Relaxed point defects in Tc2GeAl2Si (P4mm)

Each is one defect in a periodic cell, named by the atoms that it adds and removes. Nearby atoms may have rearranged, and its site needn't be the most stable one. Unless it was free, the lattice is the bulk crystal's, which may come from another functional.

One interstitial H atom (Al8Ge4HSi4Tc8), relaxed in r2SCAN with the lattice free:
25
Lattice="0 -6.3891 0 -3.2049 -3.1946 8.1247 -12.8198 -12.7782 16.2494" pbc="T T T"
Si -3.215 -9.584 5.357
Si -3.215 -6.401 5.357
Al -4.959 -11.187 6.722
Al -4.815 -7.993 6.751
H -3.215 -4.798 7.334
Tc -6.42 -9.579 8.139
Tc -3.215 -9.582 8.118
Tc -6.42 -6.407 8.139
Tc -3.215 -6.403 8.118
Ge -4.842 -11.187 9.447
Ge -4.822 -7.993 9.422
Al -6.42 -9.572 10.874
Al -6.42 -6.414 10.875
Tc -8.024 -14.382 12.272
Tc -8.019 -11.187 12.254
Si -9.625 -12.74 13.454
Si -9.625 -9.634 13.454
Al -11.086 -14.382 14.847
Al -11.23 -17.576 14.876
Ge -11.223 -11.187 17.546
Ge -11.203 -14.382 17.571
Al -12.83 -19.165 18.985
Al -12.83 -15.988 18.985
Tc -14.436 -20.771 20.379
Tc -14.431 -17.576 20.397
